Relaxed point defects in Zr2BN (Cmcm)

Each is one defect in a periodic cell, named by the atoms that it adds and removes. Nearby atoms may have rearranged, and its site needn't be the most stable one. Unless it was free, the lattice is the bulk crystal's, which may come from another functional.

One interstitial H atom (B18HN18Zr36), relaxed in r2SCAN with the lattice free:
73
Lattice="0 0 -9.6297 5.0613 9.5304 0 20.2453 19.0608 0" pbc="T T T"
N 3.377 3.575 -8.827
Zr 3.377 5.766 -8.827
B 6.749 9.08 -8.827
Zr 8.438 10.893 -8.827
N 11.814 13.154 -8.827
Zr 11.812 15.356 -8.827
Zr 15.187 15.356 -8.827
B 15.189 18.61 -8.827
B 18.561 18.818 -8.827
Zr 16.846 20.458 -8.827
Zr 20.276 20.458 -8.827
N 20.247 22.684 -8.827
H 23.622 26.97 -8.827
N 5.067 5.904 -7.218
Zr 5.052 8.148 -7.225
Zr 8.438 8.137 -7.222
B 6.75 9.951 -7.221
B 10.126 9.951 -7.221
Zr 10.127 13.227 -7.208
Zr 13.5 13.226 -7.211
N 13.5 15.437 -7.217
Zr 16.886 17.679 -7.225
B 18.561 19.54 -7.208
Zr 21.933 22.758 -7.208
N 21.932 24.965 -7.218
N 3.377 3.606 -5.618
Zr 3.377 5.819 -5.624
B 6.747 9.078 -5.617
Zr 8.438 10.897 -5.614
N 11.812 13.152 -5.62
Zr 11.809 15.362 -5.623
Zr 15.19 15.362 -5.623
B 15.191 18.608 -5.617
B 18.561 18.642 -5.618
Zr 16.867 20.443 -5.611
Zr 20.255 20.443 -5.611
N 20.248 22.682 -5.62
N 5.062 5.91 -4.012
Zr 5.056 8.142 -4.012
Zr 8.438 8.137 -4.012
B 6.749 9.946 -4.012
B 10.128 9.946 -4.012
Zr 10.127 13.232 -4.012
Zr 13.5 13.235 -4.012
N 13.5 15.44 -4.012
Zr 16.882 17.672 -4.012
B 18.561 19.5 -4.012
Zr 21.934 22.762 -4.012
N 21.937 24.97 -4.012
N 3.377 3.606 -2.406
Zr 3.377 5.819 -2.4
B 6.747 9.078 -2.406
Zr 8.438 10.897 -2.409
N 11.812 13.152 -2.403
Zr 11.809 15.362 -2.4
Zr 15.19 15.362 -2.4
B 15.191 18.608 -2.406
B 18.561 18.642 -2.405
Zr 16.867 20.443 -2.413
Zr 20.255 20.443 -2.413
N 20.248 22.682 -2.403
N 5.067 5.904 -0.806
Zr 5.052 8.148 -0.799
Zr 8.438 8.137 -0.802
B 6.75 9.951 -0.803
B 10.126 9.951 -0.803
Zr 10.127 13.227 -0.816
Zr 13.5 13.226 -0.813
N 13.5 15.437 -0.806
Zr 16.886 17.679 -0.799
B 18.561 19.54 -0.816
Zr 21.933 22.758 -0.816
N 21.932 24.965 -0.806

One interstitial F atom (B18FN18Zr36), relaxed in r2SCAN with the lattice free:
73
Lattice="0 0 -9.6384 5.0892 9.5543 0 20.3567 19.1087 0" pbc="T T T"
N 3.393 3.628 -8.871
Zr 3.393 5.793 -8.902
Zr 11.893 15.372 -8.858
Zr 15.25 15.372 -8.858
B 18.661 18.745 -8.867
B 6.796 9.137 -8.846
Zr 8.483 10.944 -8.85
N 11.876 13.179 -8.848
B 15.258 18.691 -8.846
Zr 16.958 20.502 -8.842
Zr 20.364 20.502 -8.842
N 20.357 22.733 -8.848
N 5.313 5.843 -7.234
Zr 5.179 8.208 -7.234
Zr 8.483 8.174 -7.234
B 6.811 10.038 -7.234
B 10.154 10.038 -7.234
Zr 10.189 13.214 -7.234
Zr 13.572 13.245 -7.234
N 13.572 15.47 -7.234
Zr 16.875 17.762 -7.234
B 18.661 19.543 -7.234
Zr 22.044 22.769 -7.234
N 21.831 24.952 -7.234
F 23.75 26.22 -7.234
N 3.393 3.628 -5.598
Zr 3.393 5.793 -5.567
B 6.796 9.137 -5.623
Zr 8.483 10.944 -5.619
N 11.876 13.179 -5.621
Zr 11.893 15.372 -5.611
Zr 15.25 15.372 -5.611
B 15.258 18.691 -5.623
B 18.661 18.745 -5.601
Zr 16.958 20.502 -5.627
Zr 20.364 20.502 -5.627
N 20.357 22.733 -5.621
N 5.087 5.915 -4.031
Zr 5.077 8.175 -4.03
Zr 8.483 8.172 -4.017
B 6.784 9.988 -4.017
B 10.181 9.988 -4.017
Zr 10.182 13.245 -4.023
Zr 13.572 13.248 -4.016
N 13.572 15.483 -4.009
Zr 16.977 17.729 -4.03
B 18.661 19.585 -4.015
Zr 22.051 22.799 -4.023
N 22.056 25.024 -4.031
N 3.393 3.615 -2.415
Zr 3.393 5.818 -2.415
B 6.784 9.118 -2.415
Zr 8.483 10.936 -2.415
N 11.876 13.175 -2.415
Zr 11.864 15.384 -2.415
Zr 15.279 15.384 -2.415
B 15.27 18.672 -2.415
B 18.661 18.695 -2.415
Zr 16.959 20.495 -2.415
Zr 20.363 20.495 -2.415
N 20.356 22.73 -2.415
N 5.087 5.915 -0.799
Zr 5.077 8.175 -0.8
Zr 8.483 8.172 -0.814
B 6.784 9.988 -0.813
B 10.181 9.988 -0.813
Zr 10.182 13.245 -0.807
Zr 13.572 13.248 -0.814
N 13.572 15.483 -0.821
Zr 16.977 17.729 -0.8
B 18.661 19.585 -0.815
Zr 22.051 22.799 -0.807
N 22.056 25.024 -0.799

One interstitial C atom (B18CN18Zr36), relaxed in r2SCAN with the lattice free:
73
Lattice="0 0 -9.6269 5.0527 9.5986 0 20.2108 19.1972 0" pbc="T T T"
N 3.371 3.585 -8.824
Zr 3.371 5.853 -8.824
B 6.725 9.136 -8.824
Zr 8.424 10.952 -8.824
N 11.791 13.26 -8.824
Zr 11.791 15.44 -8.824
Zr 15.162 15.44 -8.824
B 15.175 18.735 -8.824
B 18.529 19.045 -8.824
Zr 16.794 20.655 -8.824
Zr 20.265 20.655 -8.824
N 20.215 22.858 -8.824
C 23.582 27.131 -8.824
N 5.064 5.928 -7.203
Zr 5.005 8.218 -7.249
Zr 8.424 8.183 -7.217
B 6.743 10.005 -7.214
B 10.105 10.005 -7.214
Zr 10.082 13.295 -7.214
Zr 13.477 13.279 -7.202
N 13.477 15.542 -7.221
Zr 16.895 17.817 -7.249
B 18.529 19.844 -7.192
Zr 21.924 22.894 -7.214
N 21.889 25.126 -7.203
N 3.371 3.622 -5.602
Zr 3.371 5.822 -5.613
B 6.739 9.151 -5.613
Zr 8.424 10.966 -5.619
N 11.787 13.24 -5.62
Zr 11.789 15.447 -5.625
Zr 15.164 15.447 -5.625
B 15.161 18.75 -5.613
B 18.529 18.821 -5.622
Zr 16.818 20.599 -5.589
Zr 20.24 20.599 -5.589
N 20.219 22.839 -5.62
N 5.058 5.953 -4.011
Zr 5.033 8.211 -4.011
Zr 8.424 8.184 -4.011
B 6.745 9.99 -4.011
B 10.103 9.99 -4.011
Zr 10.107 13.323 -4.011
Zr 13.477 13.328 -4.011
N 13.477 15.543 -4.011
Zr 16.867 17.809 -4.011
B 18.529 19.637 -4.011
Zr 21.899 22.921 -4.011
N 21.895 25.15 -4.011
N 3.371 3.622 -2.419
Zr 3.371 5.822 -2.409
B 6.739 9.151 -2.408
Zr 8.424 10.966 -2.403
N 11.787 13.24 -2.401
Zr 11.789 15.447 -2.396
Zr 15.164 15.447 -2.396
B 15.161 18.75 -2.408
B 18.529 18.821 -2.4
Zr 16.818 20.599 -2.432
Zr 20.24 20.599 -2.432
N 20.219 22.839 -2.401
N 5.064 5.928 -0.818
Zr 5.005 8.218 -0.772
Zr 8.424 8.183 -0.804
B 6.743 10.005 -0.808
B 10.105 10.005 -0.808
Zr 10.082 13.295 -0.807
Zr 13.477 13.279 -0.82
N 13.477 15.542 -0.801
Zr 16.895 17.817 -0.772
B 18.529 19.844 -0.83
Zr 21.924 22.894 -0.807
N 21.889 25.126 -0.818

One interstitial Cl atom (B18ClN18Zr36), relaxed in r2SCAN with the lattice free:
73
Lattice="0 0 -9.6294 5.0572 9.7008 0 20.2288 19.4016 -0.0001" pbc="T T T"
N 3.358 3.486 -8.838
Zr 3.358 5.578 -8.838
B 6.725 9.261 -8.838
Zr 8.416 11.052 -8.838
N 11.801 13.414 -8.838
Zr 11.754 15.607 -8.838
Zr 15.192 15.607 -8.838
B 15.164 18.961 -8.838
B 18.53 19.526 -8.838
Zr 16.745 20.899 -8.838
Zr 20.315 20.899 -8.838
N 20.202 23.115 -8.838
Cl 23.587 27.296 -8.839
N 5.044 6 -7.234
Zr 8.416 8.274 -7.23
Zr 5.072 8.377 -7.161
B 6.75 10.128 -7.221
B 10.081 10.128 -7.221
Zr 10.101 13.422 -7.208
Zr 13.473 13.466 -7.217
N 13.473 15.716 -7.237
Zr 16.816 18.078 -7.161
B 18.53 20.058 -7.194
Zr 21.901 23.122 -7.208
N 21.902 25.401 -7.234
N 3.358 3.676 -5.612
Zr 3.358 5.889 -5.649
B 6.745 9.302 -5.612
Zr 8.416 11.117 -5.618
N 11.786 13.416 -5.623
Zr 11.773 15.628 -5.637
Zr 15.172 15.628 -5.637
B 15.143 19.003 -5.612
B 18.53 19.09 -5.634
Zr 16.813 20.864 -5.596
Zr 20.247 20.864 -5.596
N 20.217 23.116 -5.623
N 5.043 6.044 -4.024
Zr 5.021 8.32 -4.024
Zr 8.416 8.295 -4.024
B 6.741 10.112 -4.024
B 10.09 10.112 -4.024
Zr 10.096 13.509 -4.024
Zr 13.473 13.519 -4.024
N 13.473 15.746 -4.024
Zr 16.867 18.02 -4.024
B 18.53 19.892 -4.024
Zr 21.907 23.21 -4.024
N 21.903 25.445 -4.024
Zr 16.813 20.864 -2.452
Zr 20.247 20.864 -2.452
N 3.358 3.676 -2.436
Zr 3.358 5.889 -2.398
B 6.745 9.302 -2.436
Zr 8.416 11.117 -2.43
N 11.786 13.416 -2.425
Zr 11.773 15.628 -2.411
Zr 15.172 15.628 -2.411
B 15.143 19.003 -2.436
B 18.53 19.09 -2.414
N 20.217 23.116 -2.425
Zr 5.072 8.377 -0.887
Zr 16.816 18.078 -0.887
B 18.53 20.058 -0.854
N 5.044 6 -0.814
Zr 8.416 8.274 -0.818
B 6.75 10.128 -0.826
B 10.081 10.128 -0.826
Zr 10.101 13.422 -0.84
Zr 13.473 13.466 -0.831
N 13.473 15.716 -0.811
Zr 21.901 23.122 -0.84
N 21.902 25.401 -0.814

One interstitial P atom (B18N18PZr36), relaxed in r2SCAN with the lattice free:
73
Lattice="0 0 -9.6329 5.0613 9.6882 0 20.2453 19.3764 0" pbc="T T T"
N 3.39 3.696 -8.796
Zr 3.337 5.911 -8.797
Zr 8.404 11.087 -8.808
N 11.801 13.377 -8.822
Zr 15.204 15.599 -8.797
Zr 11.801 15.664 -8.795
B 15.192 18.983 -8.817
B 18.533 18.983 -8.817
Zr 16.863 20.797 -8.819
Zr 20.26 20.775 -8.808
N 20.213 23.072 -8.796
B 6.74 8.845 -8.69
N 5.044 5.98 -7.224
Zr 4.991 8.238 -7.176
Zr 8.488 8.238 -7.176
B 6.74 9.982 -7.215
B 10.122 10.112 -7.215
Zr 10.122 13.461 -7.226
Zr 13.48 13.461 -7.226
N 13.497 15.668 -7.224
Zr 16.863 17.975 -7.217
B 18.542 19.8 -7.215
Zr 21.924 23.166 -7.221
N 21.924 25.386 -7.209
N 3.37 3.655 -5.613
Zr 3.352 5.884 -5.613
B 6.74 9.193 -5.613
Zr 8.396 11.056 -5.613
N 11.801 13.36 -5.613
Zr 11.801 15.589 -5.613
Zr 15.189 15.572 -5.613
B 15.192 18.99 -5.613
B 18.533 18.99 -5.613
Zr 20.267 20.744 -5.613
Zr 16.863 20.79 -5.613
N 20.233 23.031 -5.613
N 5.044 5.98 -4.001
Zr 4.991 8.238 -4.049
Zr 8.488 8.238 -4.049
B 6.74 9.982 -4.01
B 10.122 10.112 -4.01
Zr 10.122 13.461 -4
Zr 13.48 13.461 -4
N 13.497 15.668 -4.001
Zr 16.863 17.975 -4.008
B 18.542 19.8 -4.01
Zr 21.924 23.166 -4.005
N 21.924 25.386 -4.017
B 6.74 8.845 -2.535
N 3.39 3.696 -2.429
Zr 3.337 5.911 -2.428
Zr 8.404 11.087 -2.417
N 11.801 13.377 -2.403
Zr 15.204 15.599 -2.428
Zr 11.801 15.664 -2.43
B 15.192 18.983 -2.408
B 18.533 18.983 -2.408
Zr 16.863 20.797 -2.406
Zr 20.26 20.775 -2.417
N 20.213 23.072 -2.429
B 1.679 1.76 -0.796
N 5.047 5.945 -0.796
Zr 4.909 8.135 -0.796
P 6.74 9.711 -0.796
B 10.117 10.142 -0.796
Zr 10.123 13.462 -0.796
Zr 13.479 13.462 -0.796
N 13.494 15.633 -0.796
Zr 13.632 17.823 -0.796
Zr 16.863 17.997 -0.796
B 18.547 19.831 -0.796
Zr 21.924 23.236 -0.796
N 21.924 25.473 -0.796

One interstitial Ag atom (AgB18N18Zr36), relaxed in r2SCAN with the lattice free:
73
Lattice="0 -0.0241 -9.7335 5.0615 9.6558 0.0241 20.2461 19.3115 0.0482" pbc="T T T"
N 3.374 3.63 -8.889
Zr 3.374 5.849 -8.876
B 6.741 9.199 -8.882
Zr 8.436 11.033 -8.878
B 15.192 18.855 -8.858
N 11.803 13.317 -8.838
Zr 11.798 15.524 -8.838
Zr 15.196 15.524 -8.838
Ag 18.559 18.458 -8.844
Zr 16.856 20.742 -8.832
Zr 20.262 20.742 -8.832
N 20.253 22.973 -8.814
N 5.075 5.937 -7.259
Zr 8.436 8.222 -7.252
B 6.77 10.063 -7.248
B 10.101 10.063 -7.248
Zr 10.114 13.378 -7.249
Zr 13.497 13.381 -7.211
N 13.497 15.604 -7.244
Zr 21.942 23.034 -7.225
N 21.92 25.249 -7.211
Zr 5.175 8.183 -7.116
Zr 16.758 17.838 -7.092
B 18.559 19.852 -7.086
Zr 3.374 5.838 -5.663
N 3.374 3.646 -5.643
B 6.787 9.267 -5.618
Zr 8.436 11.064 -5.631
N 11.797 13.28 -5.619
Zr 11.822 15.492 -5.61
Zr 15.173 15.492 -5.61
B 15.146 18.922 -5.594
B 18.559 18.898 -5.588
Zr 16.862 20.686 -5.574
Zr 20.255 20.686 -5.574
N 20.259 22.936 -5.595
Zr 5.113 8.196 -4.068
N 5.061 5.935 -4.024
Zr 8.436 8.238 -4.01
B 6.77 10.079 -4.01
B 10.101 10.079 -4.01
Zr 10.126 13.387 -3.994
Zr 13.497 13.401 -3.991
N 13.497 15.625 -3.998
Zr 16.82 17.851 -4.044
B 18.559 19.632 -4.002
Zr 21.93 23.043 -3.97
N 21.934 25.247 -3.976
B 18.559 18.586 -2.542
N 3.374 3.655 -2.407
Zr 3.374 5.893 -2.42
B 6.775 9.263 -2.415
Zr 8.436 11.066 -2.39
N 11.777 13.309 -2.391
Zr 11.828 15.503 -2.401
Zr 15.166 15.503 -2.401
B 15.158 18.919 -2.391
Zr 16.917 20.685 -2.363
Zr 20.2 20.685 -2.363
N 20.279 22.965 -2.366
B 18.559 19.342 -1.078
Zr 5.218 8.131 -0.921
Zr 16.715 17.787 -0.897
N 5.068 5.928 -0.795
Zr 8.436 8.246 -0.772
B 6.751 10.089 -0.771
B 10.12 10.089 -0.771
Zr 10.116 13.389 -0.758
N 13.497 15.689 -0.76
Zr 13.497 13.407 -0.746
B 18.559 20.867 -0.683
Zr 21.94 23.045 -0.734
N 21.927 25.24 -0.747
